Relaxed structures from a DFT study of the asymmetric 104° grain boundary (2 -3 5)/(-1 0 -1) in MnP-type NiSi

They can include metastable forms and reference structures, such as a clean host or a free molecule. Learned potentials proposed many of the starting structures, and made any amorphous part.

A form of the boundary (162 Ni and 162 Si atoms), relaxed in r2SCAN:
324
Lattice="8.2657 0 0.0052 -1.4951 15.2944 0.0107 3.6089 -1.597 30.848" pbc="T T T"
Ni 3.527 3.945 0.249
Ni 7.606 3.898 0.246
Si 4.471 1.832 0.258
Si 0.457 7.65 0.541
Ni 1.391 5.553 0.553
Ni 5.574 5.615 0.55
Si 1.653 0.539 0.732
Si 1.459 3.174 0.764
Si 1.215 11.371 0.95
Ni 4.355 13.406 0.978
Ni 0.285 13.479 0.985
Si 6.909 1.875 1.3
Ni 2.274 15.112 1.308
Ni 6.375 15.074 1.3
Si 6.616 10.079 1.461
Si 6.504 12.723 1.507
Ni 2.515 7.629 1.712
Ni 6.691 7.701 1.712
Si 7.614 5.576 1.788
Ni 4.559 9.293 1.986
Ni 0.477 9.353 2.008
Si 3.615 11.41 2.034
Si 4.79 4.24 2.228
Si 4.653 6.929 2.298
Ni 0.701 1.84 2.487
Ni 4.891 1.877 2.531
Si 4.331 15.084 2.48
Ni 2.699 3.5 2.749
Ni 6.898 3.541 2.831
Si 1.753 5.608 2.831
Si 2.817 1.134 3.064
Si 1.476 13.83 3.067
Si 2.517 9.312 3.214
Ni 5.698 11.421 3.15
Ni 1.589 11.457 3.203
Si 8.205 -0.104 3.629
Ni -0.579 13.051 3.601
Ni 3.598 13.093 3.6
Si -0.32 7.964 3.69
Si -0.468 10.669 3.722
Ni 3.829 5.527 3.92
Si 0.656 3.462 4.059
Ni 8.044 5.593 4.068
Si 4.978 9.293 4.243
Ni 1.741 7.273 4.336
Ni 5.906 7.154 4.377
Si 5.954 4.813 4.519
Ni 6.089 -0.076 4.74
Si 6.104 2.253 4.678
Ni 1.981 -0.186 4.767
Si 5.698 13.16 4.799
Ni 4.015 1.414 5.044
Si 3.12 3.463 4.987
Si 2.863 11.712 5.243
Ni 8.208 1.494 5.307
Si 3.799 7.263 5.337
Ni 7.032 9.257 5.358
Ni 2.941 9.371 5.424
Ni 5.082 11.128 5.515
Si 2.557 14.327 5.456
Ni 0.815 10.881 5.644
Si 0.065 13.199 6.094
Ni 1.077 3.702 6.265
Ni 5.109 3.659 6.288
Si 0.845 6.125 6.28
Si 2.149 1.601 6.383
Si 0.957 8.588 6.383
Ni 7.048 5.314 6.488
Si 6.601 7.543 6.734
Si 7.167 10.948 6.747
Si 6.967 -0.209 6.823
Si 2.956 5.011 6.753
Si 7.263 2.96 6.986
Ni 0.877 -0.075 7.124
Ni 4.846 0.411 7.165
Ni 4.641 6.398 7.216
Ni 2.08 12.711 7.191
Ni 6.229 12.942 7.16
Si 4.187 11.876 7.402
Si 3.425 8.406 7.52
Ni 5.206 9.769 7.454
Si 4.877 2.318 8.537
Ni 8.372 4.519 8.479
Ni 2.779 1.271 8.559
Ni 6.926 1.309 8.558
Ni 4.173 4.475 8.622
Ni 1.545 7.75 8.603
Ni 4.278 13.781 8.612
Si 6.284 5.475 8.675
Ni 0.076 13.506 8.669
Si 2.114 3.476 8.83
Ni 5.709 7.771 8.831
Ni 2.994 10.576 8.768
Si 2.139 14.497 8.751
Si 7.784 8.675 8.885
Ni 7.047 10.824 8.917
Si 0.944 11.437 8.851
Si 9.016 0.458 9.313
Si 3.572 6.661 9.346
Si 6.232 12.89 9.498
Si 4.979 9.801 9.662
Si 7.971 2.824 9.942
Si 1.129 5.918 9.977
Si 6.676 -0.184 10.23
Si 2.517 8.959 10.242
Si 3.872 12.083 10.218
Si 5.16 4.088 10.636
Si 3.783 1.032 10.652
Ni 5.896 1.946 10.848
Ni 1.723 1.974 10.828
Ni 7.292 4.976 10.8
Si 6.608 7.16 10.798
Si 1.008 13.25 10.786
Ni 3.088 4.988 10.891
Si 7.988 10.267 10.931
Ni 3.114 14.177 10.934
Ni 0.45 8.065 10.951
Ni 1.841 11.116 11.037
Ni 7.231 14.22 11.035
Ni 4.504 8.047 11.066
Ni 5.911 11.234 11.12
Ni 2.585 -0.225 12.332
Ni 3.915 2.825 12.253
Ni 8.005 2.866 12.271
Ni 1.101 5.905 12.3
Ni 5.297 5.873 12.294
Ni 6.658 -0.175 12.448
Si 1.857 3.739 12.437
Ni 6.671 8.965 12.394
Ni 8.038 12.054 12.433
Si 8.799 0.73 12.506
Si 3.225 6.751 12.524
Ni 2.489 8.963 12.477
Ni 3.854 12.054 12.481
Si 4.612 9.873 12.612
Si 5.97 12.972 12.646
Si 5.943 1.966 13.111
Si 7.313 5.002 13.089
Si 8.691 8.055 13.212
Si 3.103 14.179 13.198
Si 1.785 11.122 13.265
Si 3.523 1.204 13.845
Si 4.858 4.247 13.837
Si 6.223 7.294 13.893
Si 7.613 10.375 13.964
Si 0.704 13.453 13.951
Si 8.939 2.47 14.448
Si 7.61 -0.607 14.55
Si 2.04 5.514 14.478
Ni 9.724 0.305 14.648
Ni 2.794 3.343 14.609
Si 3.44 8.557 14.575
Si 4.783 11.61 14.59
Ni 5.541 0.322 14.715
Ni 6.889 3.372 14.671
Ni 4.166 6.386 14.681
Ni 8.25 6.405 14.717
Ni 5.554 9.454 14.742
Ni 6.901 12.515 14.747
Ni 1.37 9.466 14.797
Ni 2.721 12.531 14.795
Ni 9.029 4.255 16.05
Ni 3.498 1.206 16.1
Ni 7.678 1.19 16.052
Ni 4.845 4.267 16.105
Ni 2.149 7.316 16.13
Ni 4.858 13.399 16.132
Ni 6.233 7.335 16.166
Ni 3.51 10.349 16.176
Ni 7.605 10.378 16.238
Ni 0.675 13.416 16.199
Si 5.617 2.111 16.257
Si 6.959 5.164 16.272
Si 2.789 14.328 16.297
Si 8.359 8.207 16.369
Si 1.46 11.251 16.399
Si 9.695 0.268 16.896
Si 2.786 3.346 16.883
Si 4.176 6.427 16.954
Si 5.541 9.474 17.01
Si 6.876 12.517 17.002
Si 7.296 -0.458 17.649
Si 8.614 2.599 17.582
Si 1.708 5.666 17.635
Si 4.456 11.755 17.736
Si 3.086 8.718 17.758
Si 4.429 0.749 18.201
Si 5.787 3.848 18.235
Si 7.174 6.97 18.323
Si 1.6 12.991 18.341
Ni 2.361 1.667 18.414
Ni 6.545 1.667 18.366
Ni 7.911 4.758 18.37
Si 8.542 9.982 18.41
Ni 3.741 13.896 18.399
Ni 3.728 4.755 18.453
Ni 9.298 7.816 18.547
Ni 7.814 13.945 18.514
Ni 5.102 7.848 18.553
Ni 2.394 10.855 18.576
Ni 6.484 10.896 18.593
Ni 4.488 2.487 19.726
Ni 3.168 -0.499 19.812
Ni 8.558 2.605 19.81
Ni 5.895 5.674 19.78
Ni 7.285 -0.456 19.913
Si 2.411 3.454 19.916
Ni 1.684 5.656 19.891
Si 3.791 6.561 20.049
Ni 3.107 8.745 20.047
Ni 7.311 8.733 19.956
Ni 8.676 11.747 20.019
Ni 4.503 11.774 19.999
Si 9.391 0.471 20.061
Si 5.239 9.633 20.211
Si 6.616 12.688 20.195
Si 6.527 1.638 20.629
Si 7.882 4.762 20.605
Si 3.723 13.905 20.617
Si 9.27 7.803 20.87
Si 2.428 10.897 20.905
Si 5.42 3.919 21.185
Si 4.167 0.83 21.348
Si 6.827 7.059 21.501
Si 1.383 13.263 21.533
Ni 3.352 2.897 21.93
Si 9.455 2.284 21.996
Si 2.615 5.046 21.962
Ni 4.69 5.949 22.016
Si 8.285 10.245 22.016
Si 8.26 -0.776 22.096
Ni 7.405 3.145 22.079
Ni 6.121 -0.06 22.235
Ni 10.323 0.215 22.178
Ni 8.854 5.971 22.244
Si 4.115 8.246 22.171
Ni 6.226 9.246 22.225
Si 5.522 11.403 22.31
Ni 3.473 12.412 22.289
Ni 7.62 12.45 22.288
Ni 2.027 9.202 22.368
Si 6.974 5.315 23.327
Si 6.212 1.844 23.445
Ni 5.193 3.952 23.392
Ni 5.758 7.323 23.631
Ni 4.17 0.779 23.686
Ni 8.319 1.01 23.656
Ni 5.553 13.31 23.682
Ni 9.522 13.796 23.723
Si 3.136 10.761 23.861
Si 3.432 13.93 24.024
Si 3.232 2.773 24.1
Si 3.798 6.178 24.113
Si 7.443 8.71 24.094
Ni 3.351 8.407 24.359
Si 9.443 5.133 24.464
Si 8.25 12.12 24.464
Si 9.554 7.596 24.567
Ni 9.322 10.019 24.581
Ni 5.29 10.062 24.559
Si 10.334 0.522 24.753
Ni 9.584 2.839 25.203
Ni 5.317 2.593 25.332
Si 7.842 -0.606 25.391
Ni 7.458 4.35 25.423
Ni 3.367 4.464 25.489
Si 6.6 6.458 25.51
Ni 2.191 12.226 25.54
Si 7.536 2.009 25.604
Ni 6.384 12.307 25.803
Si 7.28 10.258 25.86
Si 4.701 0.561 26.048
Ni 4.31 13.797 26.106
Ni 8.418 13.907 26.08
Si 4.296 11.468 26.169
Si 4.445 8.908 26.328
Ni 8.658 6.448 26.511
Ni 4.493 6.567 26.47
Si 5.421 4.428 26.604
Ni 2.355 8.128 26.779
Si 9.743 10.259 26.788
Ni 6.57 8.194 26.927
Si 10.867 3.052 27.124
Ni 6.801 0.628 27.247
Ni 10.978 0.67 27.246
Si 10.719 5.757 27.157
Si 2.194 13.824 27.218
Ni 8.81 2.264 27.643
Si 7.882 4.409 27.633
Ni 4.701 2.3 27.696
Si 8.923 -0.11 27.78
Si 7.582 12.587 27.783
Si 8.646 8.113 28.016
Ni 3.501 10.18 28.016
Ni 7.7 10.221 28.098
Ni 5.508 11.843 28.316
Si 6.068 -1.364 28.366
Ni 9.698 11.881 28.36
Si 5.746 6.792 28.549
Si 5.609 9.481 28.619
Si 6.784 2.311 28.813
Ni 9.922 4.368 28.839
Ni 5.84 4.428 28.861
Ni 3.708 6.019 29.135
Ni 7.884 6.092 29.134
Si 2.785 8.145 29.059
Si 3.895 0.997 29.34
Si 3.783 3.642 29.386
Ni 4.024 -1.353 29.546
Ni 8.125 -1.391 29.538
Si 3.49 11.846 29.547
Ni 10.114 0.242 29.862
Ni 6.044 0.314 29.869
Si 9.184 2.35 29.897
Si 8.94 10.547 30.083
Si 8.746 13.182 30.115
Si 9.942 6.071 30.306
Ni 4.825 8.106 30.296
Ni 9.008 8.168 30.294
Ni 2.793 9.823 30.601
Ni 6.872 9.776 30.598
Si 5.928 11.889 30.589
Si 7.068 4.724 30.846
Si 6.94 7.4 30.849

A form of the boundary (160 Ni and 160 Si atoms), relaxed in r2SCAN:
320
Lattice="8.2657 0 0.008 -1.4951 15.2944 0.0023 -1.6371 7.5174 30.4971" pbc="T T T"
Si 2.778 13.969 0.044
Si 3.809 9.487 0.321
Ni 2.872 11.604 0.4
Ni 6.947 11.559 0.373
Si -0.264 15.29 0.496
Ni 0.71 13.207 0.652
Ni 4.878 13.273 0.685
Si 1.872 3.712 0.805
Si 0.902 8.218 0.805
Ni 0.941 5.835 0.876
Ni 5.03 5.764 0.862
Si 0.815 10.842 0.908
Si 7.325 2.384 1.346
Ni 7.114 7.425 1.256
Ni 3.016 7.478 1.264
Si 7.144 5.03 1.351
Si 6.221 9.547 1.401
Ni 1.784 15.276 1.719
Ni 5.967 15.334 1.749
Ni 5.258 1.627 1.928
Ni 1.206 1.712 1.92
Si 4.274 3.708 1.865
Si -1.322 13.249 1.881
Si 5.089 7.42 2.442
Si 4.116 11.93 2.402
Si 3.902 14.589 2.406
Ni 0.015 9.505 2.599
Ni 4.205 9.543 2.616
Si 2.151 6.166 2.918
Ni 2.055 11.161 2.938
Ni 6.233 11.214 2.945
Si 1.125 13.282 2.929
Ni 6.335 3.702 3.028
Ni 2.252 3.79 3.059
Si 2.159 8.803 3.128
Si 3.209 1.659 3.222
Ni 0.085 5.399 3.349
Ni 4.274 5.4 3.371
Si 0.214 3.038 3.599
Si -0.777 7.531 3.565
Si -1.004 15.631 3.668
Si 0.023 11.177 4.135
Si 5.657 1.709 4.179
Ni 3.168 13.227 4.152
Ni -0.903 13.296 4.164
Ni 5.162 14.896 4.4
Si 6.304 5.391 4.518
Ni 1.066 14.945 4.456
Ni 1.293 7.464 4.717
Ni 5.475 7.538 4.705
Si 5.429 9.912 4.686
Si 5.29 12.528 4.686
Si 3.411 4.042 5.073
Si 3.394 6.716 5.103
Ni 7.801 1.696 5.236
Ni -0.737 9.15 5.228
Ni 3.386 9.071 5.278
Si 2.403 11.194 5.255
Ni 3.63 1.69 5.47
Ni 5.542 3.466 5.573
Si 0.325 5.386 5.648
Ni 1.361 3.334 5.705
Si 3.031 14.787 5.792
Si 0.078 16.366 6.127
Si 0.41 13.576 6.216
Ni 4.457 11.18 6.381
Ni 0.339 11.266 6.397
Si 1.37 9.152 6.467
Ni 4.373 16.441 6.493
Ni 6.552 12.821 6.624
Si 6.094 15.039 6.565
Ni 2.391 5.413 6.674
Ni 6.523 5.451 6.761
Si 7.485 3.249 6.87
Si 6.698 7.782 6.871
Ni 2.511 12.853 6.927
Ni 4.569 7.069 7.009
Ni 0.6 7.11 7.074
Si 6.533 10.416 7.075
Si 4.434 4.449 7.355
Si 4.045 9.276 7.76
Si 2.595 16.671 7.805
Si 4.657 12.823 7.966
Si 1.702 3.697 8.084
Si 2.799 6.864 8.31
Si -0.198 15.421 8.286
Si 1.18 11.035 8.486
Si 1.869 14.305 8.622
Ni 6.081 14.36 8.694
Si 4.979 16.521 8.742
Ni 6.094 8.848 8.845
Ni 2.002 8.939 8.845
Ni 3.346 11.281 8.811
Ni -0.89 11.739 8.811
Si 7.083 4.954 8.891
Ni -0.288 2.934 9.031
Si -0.076 7.929 9.002
Ni 3.631 3.103 9.063
Ni 0.926 5.739 9.11
Ni 5.004 5.771 9.11
Ni 2.943 16.038 10.07
Ni 1.356 12.649 10.193
Ni 5.37 12.635 10.245
Ni -1.249 15.987 10.241
Ni 0.08 9.791 10.309
Si -0.707 13.582 10.316
Ni 5.802 3.726 10.42
Ni 4.167 9.595 10.362
Si 0.835 16.932 10.402
Ni 1.617 3.782 10.491
Ni 7.08 6.669 10.479
Ni 2.9 6.807 10.527
Si 6.233 10.568 10.453
Si 5.044 7.554 10.603
Si 3.726 4.68 10.681
Si 4.886 14.936 10.751
Si 3.376 11.799 11.021
Si -0.479 2.774 11.242
Si 2.077 8.894 11.154
Si 0.856 5.856 11.316
Si 2.394 14.23 11.536
Si 3.792 17.305 11.771
Si 1.039 11.148 11.896
Si 6.694 5.041 11.996
Si -0.259 8.143 11.951
Si -0.417 15.464 12.329
Si 6.407 12.38 12.357
Si 2.517 3.243 12.54
Si 5.123 9.337 12.495
Ni 0.276 13.309 12.484
Ni 4.365 13.363 12.504
Ni 1.722 16.321 12.496
Si 3.852 6.355 12.631
Ni -1.035 10.24 12.64
Ni 5.753 16.28 12.575
Ni 4.618 4.168 12.743
Ni 3.067 10.242 12.723
Ni 0.456 4.175 12.809
Ni 5.975 7.216 12.764
Ni 1.781 7.301 12.817
Ni -1.724 14.157 13.927
Ni 2.365 14.203 13.914
Ni -0.355 17.226 13.969
Ni 3.731 17.258 14.031
Ni 2.564 5.093 14.141
Ni 5.226 11.123 14.054
Ni 1.046 11.155 14.144
Si 4.477 15.082 14.143
Ni 6.641 5.077 14.215
Ni 3.924 8.145 14.171
Ni -0.263 8.152 14.223
Si 3.172 12.064 14.179
Si 5.845 18.144 14.185
Si 0.497 5.985 14.356
Si 1.867 9.029 14.414
Si 0.3 13.291 14.759
Si 1.664 16.326 14.771
Si -1.017 10.264 14.923
Si 4.579 4.163 14.978
Si 5.947 7.239 15.013
Si -0.814 15.573 15.495
Si 0.554 18.649 15.529
Si 6.151 12.548 15.584
Si 3.469 6.485 15.736
Si 4.834 9.521 15.748
Si 3.267 13.783 16.094
Si 4.636 16.827 16.152
Si -0.711 4.668 16.322
Si 1.962 10.748 16.329
Ni 1.209 14.667 16.336
Ni 5.397 14.66 16.284
Ni -1.507 17.735 16.292
Si 0.656 7.73 16.365
Ni 4.088 11.657 16.363
Ni 2.569 17.719 16.366
Ni 1.403 5.553 16.476
Ni 5.488 5.586 16.538
Ni -0.092 11.689 16.453
Ni 2.769 8.609 16.593
Ni 6.858 8.655 16.581
Ni 3.353 15.511 17.69
Ni -0.841 15.596 17.743
Ni 4.677 18.637 17.698
Ni 2.067 12.57 17.784
Ni 0.516 18.644 17.764
Ni -0.62 6.532 17.932
Ni 6.168 12.572 17.867
Si 1.282 16.457 17.876
Ni 3.412 6.491 18.011
Ni 0.769 9.448 18.004
Ni 4.857 9.502 18.023
Si 0.011 13.475 18.012
Si 2.616 19.569 17.967
Si 5.55 7.348 18.178
Si -1.273 10.432 18.151
Si -1.56 17.771 18.511
Si 4.095 11.664 18.611
Si 5.392 14.669 18.556
Si 1.341 5.507 18.737
Si 2.74 8.582 18.971
Si 4.278 16.956 19.192
Si 5.612 20.038 19.266
Si 3.056 13.918 19.354
Si 1.758 11.013 19.486
Si 0.248 7.876 19.757
Si 1.407 18.132 19.826
Si 0.089 15.258 19.904
Ni 2.233 16.005 19.981
Ni -1.947 16.143 20.028
Ni 3.517 19.03 20.016
Si 4.298 5.88 20.106
Si -1.1 12.244 20.055
Ni 0.967 13.217 20.145
Ni -0.669 19.086 20.088
Si 5.841 9.23 20.191
Ni 5.053 13.021 20.199
Ni 6.383 6.825 20.266
Ni -0.237 10.177 20.262
Ni 3.777 10.162 20.315
Ni 2.19 6.774 20.437
Ni 0.129 17.041 21.398
Ni 4.207 17.073 21.398
Ni 1.503 19.709 21.445
Si 5.209 14.883 21.505
Ni 5.421 19.878 21.477
Si -1.949 17.858 21.617
Ni 6.023 11.073 21.696
Ni 1.787 11.531 21.697
Ni 3.131 13.873 21.663
Ni -0.96 13.964 21.663
Si 0.154 6.291 21.766
Ni -0.947 8.452 21.813
Si 3.265 8.507 21.886
Si 3.953 11.777 22.021
Si 5.331 7.391 22.222
Si 2.334 15.948 22.197
Si 3.431 19.115 22.424
Si 0.476 9.989 22.541
Si 2.539 6.141 22.702
Si 1.089 13.536 22.747
Si 0.699 18.363 23.152
Si -1.399 12.395 23.432
Ni 4.534 15.701 23.433
Ni 0.565 15.742 23.498
Ni 2.622 9.959 23.58
Si -1.564 15.03 23.637
Si -2.352 19.562 23.637
Ni -1.389 17.361 23.746
Ni 2.742 17.399 23.833
Si -0.96 7.773 23.943
Ni -1.419 9.991 23.884
Ni 0.76 6.371 24.015
Si 3.763 13.66 24.04
Ni 4.795 11.546 24.111
Ni 0.677 11.632 24.127
Si 4.723 9.235 24.291
Si 5.055 6.446 24.381
Si 2.103 8.025 24.715
Ni 3.773 19.478 24.803
Si 4.809 17.426 24.86
Ni -0.408 19.346 24.935
Ni 1.504 21.122 25.037
Ni 1.747 13.741 25.23
Si 2.73 11.618 25.253
Ni 5.871 13.662 25.28
Ni -2.667 21.116 25.272
Si 1.739 16.096 25.405
Si 1.722 18.77 25.435
Si -0.157 10.284 25.821
Si -0.295 12.9 25.821
Ni -0.342 15.274 25.802
Ni 3.841 15.348 25.79
Si -1.171 17.421 25.99
Ni -0.029 7.916 26.107
Ni 4.067 7.867 26.051
Ni 6.036 9.516 26.343
Si -0.523 21.103 26.329
Ni 1.966 9.585 26.356
Si 5.11 11.635 26.373
Si 6.138 7.181 26.839
Si 5.911 15.281 26.942
Si 4.92 19.774 26.909
Ni 0.859 17.411 27.137
Ni 5.049 17.413 27.158
Si 1.925 21.153 27.286
Si 2.974 14.009 27.379
Ni 2.882 19.022 27.448
Ni -1.202 19.11 27.479
Si 4.009 9.53 27.578
Ni -1.099 11.598 27.563
Ni 3.078 11.651 27.57
Si 2.982 16.645 27.59
Ni 0.929 13.269 27.892
Ni 5.119 13.307 27.909
Si 1.232 8.222 28.101
Si 1.018 10.882 28.105
Si 0.045 15.391 28.066
Si 6.455 9.563 28.627
Si 0.859 19.104 28.643
Ni 3.927 21.1 28.587
Ni -0.124 21.185 28.579
Ni -0.833 7.478 28.759
Ni 3.35 7.536 28.789
Si -1.087 13.265 29.107
Ni 2.117 15.334 29.244
Si -2.011 17.781 29.157
Si -2.191 20.428 29.162
Ni -1.98 15.387 29.251
Si 4.319 11.97 29.6
Ni 0.104 17.048 29.645
Ni 4.192 16.977 29.631
Si 4.232 14.593 29.703
Si 3.261 19.1 29.702
Ni 0.255 9.539 29.822
Ni 4.423 9.605 29.855
Si 5.397 7.521 30.012
Ni 2.261 11.208 30.108
Ni -1.813 11.253 30.134
Si 1.325 13.325 30.186
Si 2.356 8.842 30.463
